Relaxed structures: P63/mmc Ti2GaC(0001) on P41212 MgAs4(100)

10 cells of Ti2GaC(0001) on 1 of MgAs4(100), with [1-100] along [010]; the film is strained by +3.4% and +1.8% in the plane and −1.2% along its normal. The learned potential PET-MAD placed the film on the substrate, for up to three pairs of terminations. DFT then relaxed up to 6 Å on each side of the interface, with the rest of the substrate held and the rest of the film rigid, and the same atoms of each slab alone.

The interface (72 As, 20 C, 20 Ga, 18 Mg and 40 Ti atoms), relaxed in r2SCAN+rVV10:
170
Lattice="5.4005 0 0 0 15.8457 0 0 0 50.4" pbc="T T F"
As 3.163 13.802 6.802
Mg 1.707 11.593 7.006
As 2.862 9.39 7.522
As 0.354 0.22 8.045
As 4.816 12.487 8.006
As 2.418 14.98 8.808
Mg 1.173 8.073 9.066
As 5.264 2.165 9.173
As 3.48 10.894 9.347
As 4.889 5.956 9.487
As 0.485 13.808 9.787
As 1.848 3.292 10.029
As 0.074 10.016 10.424
As 3.167 7.163 10.696
Mg 4.325 0.043 10.778
As 0.377 4.742 11.39
Mg 1.678 11.896 11.414
As 2.805 1.98 11.831
As 4.465 8.673 12.14
As 3.265 13.885 12.285
As 2.162 5.942 12.528
As 0.946 0.746 12.765
As 2.577 9.904 12.942
As 5.04 12.63 13.35
Mg 3.766 3.961 13.47
Mg 1.066 7.923 14.038
As 2.34 15.1 14.158
As 5.277 1.98 14.566
As 3.646 11.138 14.744
As 4.862 5.942 14.981
As 0.538 13.865 15.228
As 1.754 3.215 15.465
As 0.124 9.903 15.642
As 3.061 7.177 16.05
Mg 4.334 0 16.17
Mg 1.634 11.884 16.738
As 0.361 4.708 16.859
As 2.824 1.981 17.266
As 4.455 8.669 17.444
As 3.238 13.865 17.681
As 2.162 5.942 17.928
As 0.946 0.746 18.165
As 2.577 9.904 18.343
As 5.04 12.63 18.75
Mg 3.766 3.961 18.871
Mg 1.066 7.923 19.439
As 2.34 15.1 19.559
As 5.277 1.98 19.967
As 3.646 11.138 20.144
As 4.862 5.942 20.381
As 0.538 13.865 20.628
As 1.754 3.215 20.865
As 0.124 9.903 21.043
As 3.061 7.177 21.451
Mg 4.334 0 21.571
Mg 1.634 11.884 22.139
As 0.361 4.708 22.259
As 2.824 1.981 22.667
As 4.455 8.669 22.844
As 3.238 13.865 23.081
As 2.162 5.942 23.329
As 0.946 0.746 23.566
As 2.577 9.904 23.743
As 5.04 12.63 24.151
Mg 3.766 3.961 24.271
Mg 1.066 7.923 24.839
As 2.34 15.1 24.959
As 5.277 1.98 25.367
As 3.646 11.138 25.545
As 4.697 6.041 25.726
As 0.544 13.859 26.031
As 1.673 3.297 26.334
As 5.356 9.765 26.57
As 2.823 7.226 26.818
Mg 4.286 15.843 26.977
Mg 1.733 11.701 27.335
As 0.106 4.754 27.602
As 3.552 9.164 28.123
As 2.753 2.067 28.217
As 3.157 13.831 28.551
As 1.673 6.267 28.701
As 5.024 12.404 28.866
As 1.143 0.599 29.308
Mg 2.886 4.346 29.973
Mg 4.387 1.675 30.332
As 2.794 15.228 30.665
As 4.662 10.867 30.812
As 0.147 4.041 30.879
As 3.234 7.911 30.915
As 0.708 12.947 30.958
Ti 1.382 1.729 32.713
Ti 4.044 0.105 32.818
Ti 4.092 3.298 32.844
Ti 4.093 6.407 32.772
Ti 1.455 7.991 32.772
Ti 4.062 9.521 32.815
Ti 1.341 11.199 32.766
Ti 4.132 12.763 32.802
Ti 1.394 14.367 32.823
Ti 1.406 4.822 32.868
C 2.285 0.127 33.915
C 4.995 1.695 33.89
C 2.266 3.256 33.93
C 2.312 6.444 33.92
C 4.999 7.987 33.903
C 2.272 9.587 33.882
C 4.989 11.191 33.932
C 2.282 12.763 33.888
C 4.981 14.362 33.918
C 5.008 4.833 33.994
Ti 0.487 0.114 35.016
Ti 3.18 1.686 35.036
Ti 0.496 6.44 35.045
Ti 0.486 9.587 35.028
Ti 3.18 11.179 35.021
Ti 3.186 14.351 35.04
Ti 0.488 3.239 35.075
Ti 3.194 4.858 35.069
Ti 3.195 8.008 35.061
Ti 0.494 12.775 35.056
Ga 4.077 0.097 37.194
Ga 1.376 1.682 37.194
Ga 4.077 3.266 37.194
Ga 1.376 4.851 37.194
Ga 4.077 6.436 37.194
Ga 1.376 8.02 37.194
Ga 4.077 9.605 37.194
Ga 1.376 11.189 37.194
Ga 4.077 12.774 37.194
Ga 1.376 14.358 37.194
Ti 0.487 0.096 39.331
Ti 3.187 1.681 39.331
Ti 0.487 3.265 39.331
Ti 3.187 4.85 39.331
Ti 0.487 6.434 39.331
Ti 3.187 8.019 39.331
Ti 0.487 9.604 39.331
Ti 3.187 11.188 39.331
Ti 0.487 12.773 39.331
Ti 3.187 14.357 39.331
C 2.287 0.096 40.457
C 4.987 1.68 40.457
C 2.287 3.265 40.457
C 4.987 4.849 40.457
C 2.287 6.434 40.457
C 4.987 8.018 40.457
C 2.287 9.603 40.457
C 4.987 11.188 40.457
C 2.287 12.772 40.457
C 4.987 14.357 40.457
Ti 4.088 0.096 41.591
Ti 1.388 1.68 41.591
Ti 4.088 3.265 41.591
Ti 1.388 4.849 41.591
Ti 4.088 6.434 41.591
Ti 1.388 8.019 41.591
Ti 4.088 9.603 41.591
Ti 1.388 11.188 41.591
Ti 4.088 12.772 41.591
Ti 1.388 14.357 41.591
Ga 0.491 0.097 43.686
Ga 3.191 1.682 43.686
Ga 0.491 3.266 43.686
Ga 3.191 4.851 43.686
Ga 0.491 6.435 43.686
Ga 3.191 8.02 43.686
Ga 0.491 9.604 43.686
Ga 3.191 11.189 43.686
Ga 0.491 12.774 43.686
Ga 3.191 14.358 43.686

The slab of P41212 MgAs4(100) alone (72 As and 18 Mg atoms), relaxed in r2SCAN+rVV10:
90
Lattice="5.4005 0 0 0 15.8457 0 0 0 38.4" pbc="T T F"
As 3.163 13.802 6.848
Mg 1.707 11.593 7.052
As 2.862 9.39 7.569
As 0.354 0.22 8.092
As 4.816 12.487 8.052
As 2.418 14.98 8.854
Mg 1.173 8.073 9.113
As 5.264 2.165 9.22
As 3.48 10.894 9.394
As 4.889 5.956 9.533
As 0.485 13.808 9.833
As 1.848 3.292 10.075
As 0.074 10.016 10.47
As 3.167 7.163 10.742
Mg 4.325 0.043 10.824
As 0.377 4.742 11.437
Mg 1.678 11.896 11.46
As 2.805 1.98 11.878
As 4.465 8.673 12.187
As 3.265 13.885 12.331
As 2.162 5.942 12.574
As 0.946 0.746 12.811
As 2.577 9.904 12.989
As 5.04 12.63 13.396
Mg 3.766 3.961 13.517
Mg 1.066 7.923 14.085
As 2.34 15.1 14.205
As 5.277 1.98 14.613
As 3.646 11.138 14.79
As 4.862 5.942 15.027
As 0.538 13.865 15.274
As 1.754 3.215 15.511
As 0.124 9.903 15.689
As 3.061 7.177 16.096
Mg 4.334 0 16.217
Mg 1.634 11.884 16.785
As 0.361 4.708 16.905
As 2.824 1.981 17.313
As 4.455 8.669 17.49
As 3.238 13.865 17.727
As 2.162 5.942 17.974
As 0.946 0.746 18.212
As 2.577 9.904 18.389
As 5.04 12.63 18.797
Mg 3.766 3.961 18.917
Mg 1.066 7.923 19.485
As 2.34 15.1 19.605
As 5.277 1.98 20.013
As 3.646 11.138 20.191
As 4.862 5.942 20.427
As 0.538 13.865 20.675
As 1.754 3.215 20.912
As 0.124 9.903 21.089
As 3.061 7.177 21.497
Mg 4.334 0 21.617
Mg 1.634 11.884 22.185
As 0.361 4.708 22.305
As 2.824 1.981 22.713
As 4.455 8.669 22.891
As 3.238 13.865 23.128
As 2.162 5.942 23.375
As 0.946 0.746 23.612
As 2.577 9.904 23.79
As 5.04 12.63 24.197
Mg 3.766 3.961 24.318
Mg 1.066 7.923 24.886
As 2.34 15.1 25.006
As 5.277 1.98 25.414
As 3.646 11.138 25.591
As 4.901 5.94 25.835
As 0.558 13.839 26.085
As 1.778 3.198 26.226
As 0.099 9.885 26.517
Mg 4.375 15.833 26.935
As 3.093 7.123 26.966
Mg 1.626 11.812 27.553
As 0.495 4.725 27.677
As 2.804 1.871 27.951
As 4.515 8.608 28.339
As 3.141 13.899 28.603
As 2.228 5.924 28.89
As 0.8 1.014 29.007
As 2.531 9.704 29.235
Mg 3.913 3.803 29.343
As 5.112 12.778 29.611
As 3.047 11.69 30.316
As 2.09 15.25 30.373
As 0.235 2.469 30.879
Mg 4.357 0.328 31.389
As 0.428 13.958 31.607

The strained slab of P63/mmc Ti2GaC(0001) alone (20 C, 20 Ga and 40 Ti atoms), relaxed in r2SCAN+rVV10:
80
Lattice="5.4005 0 0 0 15.8457 0 0 0 24" pbc="T T F"
Ti 4.096 0.132 6.566
Ti 1.395 1.717 6.566
Ti 4.096 3.301 6.566
Ti 1.395 4.886 6.566
Ti 4.096 6.47 6.566
Ti 1.395 8.055 6.566
Ti 4.096 9.639 6.566
Ti 1.395 11.224 6.566
Ti 4.096 12.809 6.566
Ti 1.395 14.393 6.566
C 2.293 0.132 7.625
C 4.994 1.717 7.625
C 2.293 3.301 7.625
C 4.994 4.886 7.625
C 2.293 6.47 7.625
C 4.994 8.055 7.625
C 2.293 9.639 7.625
C 4.994 11.224 7.625
C 2.293 12.809 7.625
C 4.994 14.393 7.625
Ti 0.493 0.132 8.791
Ti 3.193 1.717 8.791
Ti 0.493 3.301 8.791
Ti 3.193 4.886 8.791
Ti 0.493 6.47 8.791
Ti 3.193 8.055 8.791
Ti 0.493 9.639 8.791
Ti 3.193 11.224 8.791
Ti 0.493 12.809 8.791
Ti 3.193 14.393 8.791
Ga 4.084 0.132 10.933
Ga 1.384 1.717 10.933
Ga 4.084 3.301 10.933
Ga 1.384 4.886 10.933
Ga 4.084 6.47 10.933
Ga 1.384 8.055 10.933
Ga 4.084 9.64 10.933
Ga 1.384 11.224 10.933
Ga 4.084 12.809 10.933
Ga 1.384 14.393 10.933
Ti 0.495 0.131 13.07
Ti 3.195 1.716 13.07
Ti 0.495 3.3 13.07
Ti 3.195 4.885 13.07
Ti 0.495 6.469 13.07
Ti 3.195 8.054 13.07
Ti 0.495 9.638 13.07
Ti 3.195 11.223 13.07
Ti 0.495 12.808 13.07
Ti 3.195 14.392 13.07
C 2.295 0.131 14.196
C 4.995 1.715 14.196
C 2.295 3.3 14.196
C 4.995 4.884 14.196
C 2.295 6.469 14.196
C 4.995 8.053 14.196
C 2.295 9.638 14.196
C 4.995 11.223 14.196
C 2.295 12.807 14.196
C 4.995 14.392 14.196
Ti 4.095 0.131 15.33
Ti 1.395 1.715 15.33
Ti 4.095 3.3 15.33
Ti 1.395 4.884 15.33
Ti 4.095 6.469 15.33
Ti 1.395 8.054 15.33
Ti 4.095 9.638 15.33
Ti 1.395 11.223 15.33
Ti 4.095 12.807 15.33
Ti 1.395 14.392 15.33
Ga 0.499 0.132 17.425
Ga 3.199 1.717 17.425
Ga 0.499 3.301 17.425
Ga 3.199 4.886 17.425
Ga 0.499 6.47 17.425
Ga 3.199 8.055 17.425
Ga 0.499 9.639 17.425
Ga 3.199 11.224 17.425
Ga 0.499 12.809 17.425
Ga 3.199 14.393 17.425
